Relaxed structures: K2WO3S

In K2WO3S, one W atom in 4 was replaced by Nb or Ta. All runs used one cell of 28 atoms, in which the atoms and the lattice relaxed.

K2WO3S (P-1), relaxed in HSE06:
{"group": "P-1", "cell": {"a": 6.24, "b": 7.229, "c": 7.803, "alpha": 71.94, "beta": 90.0, "gamma": 64.43}, "sites": [["K", "2i", 0.0104, 0.9792, 0.2999], ["K", "2i", 0.3295, 0.3408, 0.7731], ["O", "2i", 0.1346, 0.2687, 0.4247], ["O", "2i", 0.4032, 0.7313, 0.5754], ["O", "2i", 0.4464, 0.1071, 0.1799], ["S", "2i", 0.1786, 0.6428, 0.083], ["W", "2i", 0.3487, 0.3027, 0.2881]]}

K2WO3S (started in P-1), relaxed in PBEsol:
{"group": "C2/m", "cell": {"a": 12.886, "b": 6.132, "c": 7.632, "beta": 109.6}, "sites": [["K", "4i", 0.0106, 0, 0.2977], ["K", "4i", 0.1732, 0.5, 0.2316], ["O", "4i", 0.0494, 0.5, 0.822], ["O", "8j", 0.1345, 0.2637, 0.5721], ["S", "4i", 0.1793, 0, 0.0769], ["W", "4i", 0.1505, 0.5, 0.7128]]}

K2WO3S (started in P-1), relaxed in r2SCAN:
{"group": "C2/m", "cell": {"a": 12.965, "b": 6.164, "c": 7.638, "beta": 109.45}, "sites": [["K", "4i", 0.0091, 0, 0.2977], ["K", "4i", 0.172, 0.5, 0.2349], ["O", "4i", 0.0506, 0.5, 0.8204], ["O", "8j", 0.1347, 0.2655, 0.5707], ["S", "4i", 0.18, 0, 0.0797], ["W", "4i", 0.1508, 0.5, 0.7111]]}

K2WO3S (P-1), relaxed in r2SCAN+rVV10:
{"group": "P-1", "cell": {"a": 6.093, "b": 7.118, "c": 7.521, "alpha": 72.87, "beta": 89.99, "gamma": 64.66}, "sites": [["K", "2i", 0.0095, 0.9812, 0.2966], ["K", "2i", 0.3274, 0.3451, 0.7627], ["O", "2i", 0.128, 0.2709, 0.4312], ["O", "2i", 0.3988, 0.7293, 0.5688], ["O", "2i", 0.451, 0.0978, 0.1785], ["S", "2i", 0.1801, 0.64, 0.0762], ["W", "2i", 0.3493, 0.3015, 0.2884]]}

Nb substituting for W in K2WO3S (P-1), 1 in 4, spin-polarized, relaxed in HSE06:
28
Lattice="6.5578 -3.0718 -0.0506 4.0303 3.3322 7.4278 -2.589 -6.0061 7.1184" pbc="T T T"
K 5.986 -2.689 2.114
O 3.831 -4.642 2.79
O 3.593 -1.354 3.085
O 0.412 -1.567 4.167
O 6.772 -1.31 4.415
K 4.544 -3.081 5.011
W 0.035 -3.025 5.063
K 2.287 -6.172 5.286
W 6.72 0.174 5.368
K 2.376 0.158 5.532
O 4.962 -5.945 5.612
O 5.17 0.359 6.172
S 1.53 -3.292 6.768
S 8.408 0.175 6.848
S -0.202 -5.55 7.458
S 6.169 -2.83 7.825
O 2.862 0.032 8.53
O 3.06 -5.942 8.681
K 5.737 0.303 9.08
K 5.695 -5.82 9.16
Nb 1.385 -5.843 9.302
W 7.879 -2.808 9.286
K 3.365 -2.805 9.409
O 1.172 -4.407 10.381
O 7.643 -4.156 10.391
O 4.366 -4.447 11.429
O 4.216 -1.078 11.418
K 2.014 -2.877 12.357

Nb substituting for W in K2WO3S (P-1), 1 in 4, spin-polarized, relaxed in PBEsol:
28
Lattice="6.4788 -3.0219 -0.0459 4.0039 3.3157 7.3238 -2.5375 -5.874 6.9543" pbc="T T T"
K 5.939 -2.628 2.072
O 3.79 -4.517 2.746
O 3.554 -1.342 3.063
O 0.419 -1.501 4.055
O 6.712 -1.308 4.327
K 4.501 -3.02 4.933
W 0.039 -2.959 4.972
K 2.247 -6.046 5.145
W 6.651 0.177 5.299
K 2.365 0.171 5.427
O 4.871 -5.817 5.514
O 5.087 0.367 6.099
S 1.528 -3.193 6.684
S 8.334 0.188 6.781
S -0.191 -5.412 7.271
S 6.131 -2.737 7.644
O 2.909 0.08 8.371
O 3.076 -5.782 8.477
K 5.7 0.365 8.945
K 5.663 -5.674 8.999
Nb 1.384 -5.693 9.096
W 7.827 -2.702 9.119
K 3.357 -2.705 9.227
O 1.169 -4.257 10.194
O 7.582 -4.059 10.229
O 4.352 -4.3 11.191
O 4.207 -1.039 11.219
K 2.031 -2.781 12.15

Nb substituting for W in K2WO3S (P-1), 1 in 4, spin-polarized, relaxed in r2SCAN:
28
Lattice="6.5156 -3.0513 -0.0201 4.0274 3.2866 7.3523 -2.5247 -5.9331 7.0162" pbc="T T T"
K 5.963 -2.711 2.121
O 3.795 -4.59 2.823
O 3.584 -1.383 3.094
O 0.421 -1.518 4.082
O 6.767 -1.325 4.356
W 0.067 -2.981 4.997
K 4.546 -3.044 4.993
K 2.3 -6.078 5.195
W 6.695 0.157 5.326
K 2.391 0.146 5.465
O 4.943 -5.9 5.579
O 5.13 0.322 6.121
S 1.568 -3.21 6.703
S 8.376 0.172 6.816
S -0.186 -5.531 7.357
S 6.183 -2.819 7.728
O 2.926 0.065 8.44
O 3.108 -5.868 8.556
K 5.72 0.296 9.004
K 5.704 -5.785 9.08
Nb 1.421 -5.794 9.185
W 7.876 -2.788 9.209
K 3.383 -2.787 9.298
O 1.199 -4.354 10.274
O 7.65 -4.16 10.3
O 4.398 -4.379 11.284
O 4.261 -1.087 11.277
K 2.071 -2.835 12.214

Nb substituting for W in K2WO3S (P-1), 1 in 4, spin-polarized, relaxed in r2SCAN+rVV10:
28
Lattice="6.4754 -3.0253 0.0042 4.0269 3.2524 7.2797 -2.4652 -5.8438 6.9022" pbc="T T T"
K 5.943 -2.703 2.11
O 3.763 -4.52 2.826
O 3.574 -1.383 3.085
O 0.438 -1.475 4.015
O 6.762 -1.327 4.303
W 0.095 -2.936 4.936
K 4.536 -2.999 4.965
K 2.322 -5.991 5.123
W 6.67 0.146 5.284
K 2.398 0.138 5.4
O 4.934 -5.838 5.548
O 5.097 0.295 6.067
S 1.608 -3.149 6.634
S 8.342 0.174 6.781
S -0.16 -5.467 7.238
S 6.192 -2.784 7.626
O 2.971 0.108 8.346
O 3.145 -5.78 8.41
K 5.713 0.31 8.925
Nb 1.461 -5.711 9.048
K 5.711 -5.718 8.963
W 7.871 -2.739 9.122
K 3.415 -2.735 9.176
O 1.237 -4.274 10.136
O 7.65 -4.118 10.202
O 4.426 -4.297 11.133
O 4.293 -1.072 11.137
K 2.111 -2.789 12.066

Ta substituting for W in K2WO3S (P-1), 1 in 4, spin-polarized, relaxed in HSE06:
28
Lattice="6.5564 -3.0712 -0.0616 4.0208 3.3396 7.433 -2.6041 -6.0132 7.1323" pbc="T T T"
K 5.982 -2.681 2.113
O 3.831 -4.648 2.78
O 3.578 -1.359 3.08
O 0.403 -1.562 4.179
O 6.764 -1.302 4.417
K 4.529 -3.073 5.002
W 0.022 -3.024 5.067
K 2.278 -6.185 5.291
W 6.717 0.181 5.37
K 2.377 0.168 5.531
O 4.948 -5.948 5.603
O 5.171 0.371 6.178
S 1.511 -3.3 6.781
S 8.411 0.18 6.843
S -0.209 -5.555 7.468
S 6.149 -2.827 7.827
O 2.845 0.022 8.537
O 3.048 -5.945 8.692
K 5.726 0.301 9.081
K 5.668 -5.816 9.171
Ta 1.353 -5.845 9.302
W 7.863 -2.808 9.284
K 3.348 -2.814 9.42
O 1.145 -4.409 10.401
O 7.624 -4.152 10.393
O 4.349 -4.444 11.448
O 4.197 -1.068 11.428
K 1.991 -2.885 12.366

Ta substituting for W in K2WO3S (P-1), 1 in 4, spin-polarized, relaxed in PBEsol:
28
Lattice="6.4835 -3.0233 -0.0459 4.0029 3.309 7.3208 -2.5401 -5.8782 6.9604" pbc="T T T"
K 5.94 -2.631 2.075
O 3.792 -4.524 2.752
O 3.553 -1.35 3.061
O 0.415 -1.497 4.056
O 6.719 -1.307 4.327
K 4.502 -3.013 4.93
W 0.039 -2.958 4.97
K 2.257 -6.051 5.156
W 6.652 0.177 5.3
K 2.367 0.174 5.42
O 4.877 -5.83 5.515
O 5.087 0.363 6.099
S 1.523 -3.196 6.687
S 8.332 0.187 6.787
S -0.19 -5.431 7.28
S 6.137 -2.746 7.642
O 2.909 0.071 8.375
O 3.081 -5.791 8.475
K 5.702 0.348 8.946
K 5.655 -5.679 9.006
Ta 1.375 -5.7 9.088
W 7.83 -2.714 9.121
K 3.358 -2.719 9.23
O 1.169 -4.264 10.199
O 7.584 -4.072 10.229
O 4.352 -4.302 11.203
O 4.21 -1.045 11.216
K 2.023 -2.792 12.148

Ta substituting for W in K2WO3S (P-1), 1 in 4, spin-polarized, relaxed in r2SCAN:
28
Lattice="6.5177 -3.0493 -0.0239 4.0261 3.2884 7.3488 -2.5327 -5.9357 7.0175" pbc="T T T"
K 5.962 -2.699 2.12
O 3.798 -4.59 2.819
O 3.577 -1.381 3.088
O 0.413 -1.515 4.083
O 6.769 -1.318 4.354
W 0.062 -2.98 4.994
K 4.542 -3.036 4.984
K 2.303 -6.083 5.193
W 6.696 0.162 5.325
K 2.394 0.151 5.456
O 4.942 -5.908 5.575
O 5.131 0.329 6.12
S 1.561 -3.214 6.703
S 8.376 0.175 6.815
S -0.183 -5.537 7.36
S 6.181 -2.821 7.723
O 2.921 0.056 8.438
O 3.101 -5.872 8.549
K 5.716 0.293 9.006
K 5.69 -5.782 9.08
Ta 1.402 -5.793 9.169
W 7.875 -2.789 9.204
K 3.378 -2.794 9.297
O 1.192 -4.354 10.27
O 7.647 -4.156 10.299
O 4.393 -4.374 11.288
O 4.258 -1.084 11.27
K 2.06 -2.842 12.21

Ta substituting for W in K2WO3S (P-1), 1 in 4, spin-polarized, relaxed in r2SCAN+rVV10:
28
Lattice="6.475 -3.023 0.0022 4.0235 3.2484 7.2742 -2.4729 -5.8513 6.909" pbc="T T T"
K 5.942 -2.694 2.111
O 3.765 -4.525 2.825
O 3.562 -1.383 3.079
O 0.427 -1.477 4.017
O 6.757 -1.326 4.305
W 0.09 -2.939 4.937
K 4.528 -2.997 4.958
K 2.323 -5.995 5.125
W 6.668 0.148 5.284
K 2.4 0.14 5.394
O 4.929 -5.847 5.55
O 5.097 0.303 6.068
S 1.6 -3.152 6.637
S 8.339 0.172 6.782
S -0.155 -5.477 7.242
S 6.186 -2.791 7.622
O 2.966 0.092 8.34
O 3.138 -5.791 8.414
K 5.706 0.297 8.924
Ta 1.441 -5.719 9.039
K 5.696 -5.718 8.971
W 7.866 -2.749 9.116
K 3.408 -2.75 9.178
O 1.227 -4.282 10.139
O 7.643 -4.126 10.198
O 4.423 -4.303 11.141
O 4.288 -1.08 11.135
K 2.098 -2.797 12.065
